Relaxed structures: R-3m Sr2NI(0001) on C2/m In2Ge2O7(110)

6 cells of Sr2NI(0001) on 3 of In2Ge2O7(110), with [2-1-10] along [1-1-2]; the film is strained by +2.7% and −4.9% in the plane and +0.8% along its normal. The learned potential PET-MAD placed the film on the substrate, for up to three pairs of terminations. DFT then relaxed up to 6 Å on each side of the interface, with the rest of the substrate held and the rest of the film rigid, and the same atoms of each slab alone.

The interface (24 Ge, 18 I, 24 In, 18 N, 84 O and 36 Sr atoms), relaxed in r2SCAN+rVV10:
204
Lattice="-5.6525 5.485 0 -9.163 -5.485 0 0 0 60.48" pbc="T T F"
O -9.337 -2.872 7.54
O -10.051 2.613 7.54
O -5.112 2.613 7.54
O -11.846 0.142 7.799
O -6.907 0.142 7.799
O -1.969 0.142 7.799
In -12.844 -1.591 8.321
In -7.905 -1.591 8.321
In -2.967 -1.591 8.321
Ge -10.307 -3.97 8.52
Ge -11.021 1.515 8.52
Ge -6.082 1.515 8.52
O -11.476 -2.892 9.345
O -6.537 -2.892 9.345
O -7.251 2.593 9.345
O -9.194 -4.524 9.756
O -9.908 0.961 9.756
O -4.97 0.961 9.756
O -8.55 -1.411 10.292
O -3.611 -1.411 10.292
O -4.325 4.074 10.292
Ge -14.411 -0.127 11.044
Ge -9.473 -0.127 11.044
Ge -4.534 -0.127 11.044
In -12.035 -2.618 11.415
In -7.096 -2.618 11.415
In -7.81 2.867 11.415
O -10.878 -0.803 11.843
O -5.939 -0.803 11.843
O -6.653 4.682 11.843
O -7.821 -4.516 12.043
O -8.535 0.969 12.043
O -3.597 0.969 12.043
O -10.598 -3.413 12.927
O -8.297 -1.579 12.912
O -3.358 -1.579 12.912
O -11.312 2.071 12.927
O -6.374 2.071 12.927
O -4.072 3.906 12.912
In -12.019 0.142 13.454
In -7.08 0.142 13.454
In -2.142 0.142 13.454
Ge -9.627 -2.26 13.829
Ge -4.688 -2.26 13.829
Ge -5.402 3.225 13.829
O -10.598 -1.063 14.672
O -5.66 -1.063 14.672
O -6.374 4.422 14.672
O -8.836 -3.175 15.063
O -9.55 2.309 15.063
O -4.611 2.309 15.063
O -12.726 0.197 15.453
O -7.787 0.197 15.453
O -2.849 0.197 15.453
Ge -8.045 -4.091 16.296
Ge -8.759 1.394 16.296
Ge -3.82 1.394 16.296
In -11.305 -1.008 16.672
In -6.367 -1.008 16.672
In -7.08 4.477 16.672
O -9.375 -4.772 17.213
O -7.073 -2.938 17.198
O -10.089 0.713 17.213
O -5.151 0.713 17.213
O -7.787 2.547 17.198
O -2.849 2.547 17.198
O -9.884 -1.826 18.177
O -4.946 -1.826 18.177
O -12.521 0.009 18.162
O -7.582 0.009 18.162
O -2.644 0.009 18.162
O -5.66 3.659 18.177
In -10.591 -3.755 18.704
In -11.305 1.73 18.704
In -6.366 1.73 18.704
Ge -13.851 -0.672 19.08
Ge -8.913 -0.672 19.08
Ge -3.974 -0.672 19.08
O -9.17 -4.96 19.922
O -9.884 0.525 19.922
O -4.946 0.525 19.922
O -13.06 -1.588 20.313
O -8.122 -1.588 20.313
O -3.183 -1.588 20.313
O -6.359 -3.701 20.703
O -7.073 1.784 20.703
O -2.135 1.784 20.703
Ge -7.331 -2.503 21.546
Ge -8.045 2.982 21.546
Ge -3.106 2.982 21.546
In -10.591 0.58 21.922
In -5.652 0.58 21.922
In -0.714 0.58 21.922
O -11.298 -1.35 22.448
O -6.359 -1.35 22.448
O -7.073 4.135 22.448
O -8.661 -3.184 22.464
O -9.375 2.301 22.464
O -4.436 2.301 22.464
O -14.065 -0.248 23.284
O -9.151 -0.241 23.296
O -4.179 -0.248 23.356
O -11.733 1.541 23.525
O -6.791 1.529 23.52
O -1.847 1.52 23.536
In -5.616 3.346 23.946
In -4.9 -2.155 23.953
In -9.835 -2.147 23.961
Ge -13.133 0.832 24.307
Ge -8.191 0.827 24.307
Ge -3.244 0.852 24.354
O -8.423 -3.424 25.117
O -9.081 2.095 25.125
O -4.19 2.128 25.094
O -7.737 -0.43 25.43
O -12.665 -0.354 25.489
O -2.809 -0.161 25.709
O -10.442 -1.951 26.014
O -5.377 -1.826 26.009
O -6.174 3.642 26.001
Ge -6.646 -0.806 26.746
Ge -11.59 -0.816 26.787
Ge -1.66 -0.783 26.876
In -9.063 -3.173 27.091
In -9.735 2.347 27.094
In -4.832 2.322 27.055
O -10.732 0.546 27.453
O -6.016 0.661 27.451
O -0.794 0.524 27.674
O -7.547 -1.915 27.754
O -12.607 -1.813 27.83
O -8.25 3.603 27.891
I -5.209 -2.999 29.979
I -9.7 -2.03 29.991
I -4.035 1.095 29.964
Sr -7.388 -2.41 32.348
Sr -3.425 -1.461 32.251
Sr -14.174 -0.603 32.304
Sr -10.197 0.295 32.332
Sr -11.379 -3.318 32.41
Sr -6.197 1.228 32.359
N -1.597 0.002 33.573
N -12.519 0.911 33.603
N -8.499 1.862 33.611
N -5.66 -0.862 33.683
N -4.535 2.787 33.697
N -9.675 -1.776 33.825
Sr -5.116 -3.015 34.946
Sr -9.114 -3.939 34.996
Sr -11.955 -1.173 35.018
Sr -7.977 -0.263 35.015
Sr -3.986 0.646 34.996
Sr -6.797 3.396 34.95
I -7.344 -2.489 37.536
I -3.348 -1.575 37.536
I -10.17 0.253 37.536
I -6.174 1.167 37.536
I -2.177 2.082 37.536
I -5.004 4.824 37.536
Sr -9.599 -1.893 40.095
Sr -5.603 -0.979 40.095
Sr -1.607 -0.065 40.095
Sr -12.426 0.849 40.095
Sr -8.429 1.763 40.095
Sr -4.433 2.677 40.095
N -9.069 -4.016 41.423
N -11.895 -1.273 41.423
N -7.898 -0.359 41.423
N -3.902 0.555 41.423
N -10.725 2.383 41.423
N -6.728 3.297 41.423
Sr -7.366 -2.478 42.751
Sr -3.37 -1.564 42.751
Sr -10.193 0.264 42.751
Sr -6.196 1.178 42.751
Sr -2.2 2.093 42.751
Sr -5.026 4.835 42.751
I -9.618 -1.88 45.31
I -5.622 -0.966 45.31
I -1.625 -0.051 45.31
I -12.444 0.863 45.31
I -8.448 1.777 45.31
I -4.452 2.691 45.31
Sr -11.849 -1.336 47.831
Sr -3.856 0.493 47.831
Sr -10.678 2.321 47.831
Sr -9.002 -4.078 47.865
Sr -7.832 -0.422 47.865
Sr -6.662 3.235 47.865
N -3.286 -1.645 49.125
N -10.109 0.183 49.125
N -2.116 2.011 49.125
N -7.332 -2.541 49.204
N -6.161 1.116 49.204
N -4.991 4.772 49.204
Sr -9.648 -1.917 50.472
Sr -5.541 -1.037 50.533
Sr -1.655 -0.088 50.472
Sr -12.364 0.791 50.533
Sr -8.477 1.74 50.472
Sr -4.371 2.62 50.533
I -11.786 -1.435 52.901
I -3.793 0.393 52.901
I -10.616 2.221 52.901

The strained slab of R-3m Sr2NI(0001) alone (18 I, 18 N and 36 Sr atoms), relaxed in r2SCAN+rVV10:
72
Lattice="-5.6525 5.485 0 -9.163 -5.485 0 0 0 36" pbc="T T F"
I -9.424 -2.072 6.51
I -4.021 1.04 6.508
I -10.691 2.309 6.497
Sr -3.37 -1.531 8.848
Sr -11.248 -3.377 8.939
Sr -7.228 -2.502 8.91
Sr -10.076 0.209 8.919
Sr -14.078 -0.664 8.95
Sr -6.1 1.175 8.977
N -1.515 -0.049 10.152
N -12.423 0.843 10.213
N -8.403 1.799 10.22
N -5.556 -0.933 10.271
N -4.443 2.726 10.29
N -9.595 -1.847 10.424
Sr -6.719 3.337 11.55
Sr -9.02 -3.988 11.588
Sr -11.849 -1.248 11.611
Sr -7.881 -0.342 11.602
Sr -3.876 0.593 11.58
Sr -10.671 2.396 11.552
I -11.256 -3.449 14.127
I -7.26 -2.535 14.127
I -3.264 -1.621 14.127
I -14.083 -0.707 14.127
I -10.086 0.207 14.127
I -6.09 1.121 14.127
Sr -9.515 -1.94 16.686
Sr -5.519 -1.025 16.686
Sr -1.523 -0.111 16.686
Sr -12.342 0.803 16.686
Sr -8.345 1.717 16.686
Sr -4.349 2.631 16.686
N -8.985 -4.062 18.014
N -11.811 -1.319 18.014
N -7.814 -0.405 18.014
N -3.818 0.509 18.014
N -10.641 2.337 18.014
N -6.644 3.251 18.014
Sr -7.282 -2.524 19.342
Sr -3.286 -1.61 19.342
Sr -10.109 0.218 19.342
Sr -6.112 1.132 19.342
Sr -2.116 2.047 19.342
Sr -4.942 4.789 19.342
I -9.534 -1.926 21.902
I -5.538 -1.012 21.902
I -1.541 -0.098 21.902
I -12.361 0.817 21.902
I -8.364 1.731 21.902
I -4.368 2.645 21.902
Sr -11.765 -1.382 24.422
Sr -3.772 0.446 24.422
Sr -10.595 2.275 24.422
Sr -8.918 -4.124 24.456
Sr -7.748 -0.468 24.456
Sr -6.578 3.189 24.456
N -3.202 -1.691 25.716
N -10.025 0.137 25.716
N -2.032 1.965 25.716
N -7.248 -2.587 25.795
N -6.077 1.07 25.795
N -4.907 4.726 25.795
Sr -9.564 -1.963 27.063
Sr -5.457 -1.083 27.124
Sr -1.571 -0.135 27.063
Sr -12.28 0.745 27.124
Sr -8.393 1.694 27.063
Sr -4.287 2.574 27.124
I -11.702 -1.481 29.492
I -3.709 0.347 29.492
I -10.532 2.175 29.492
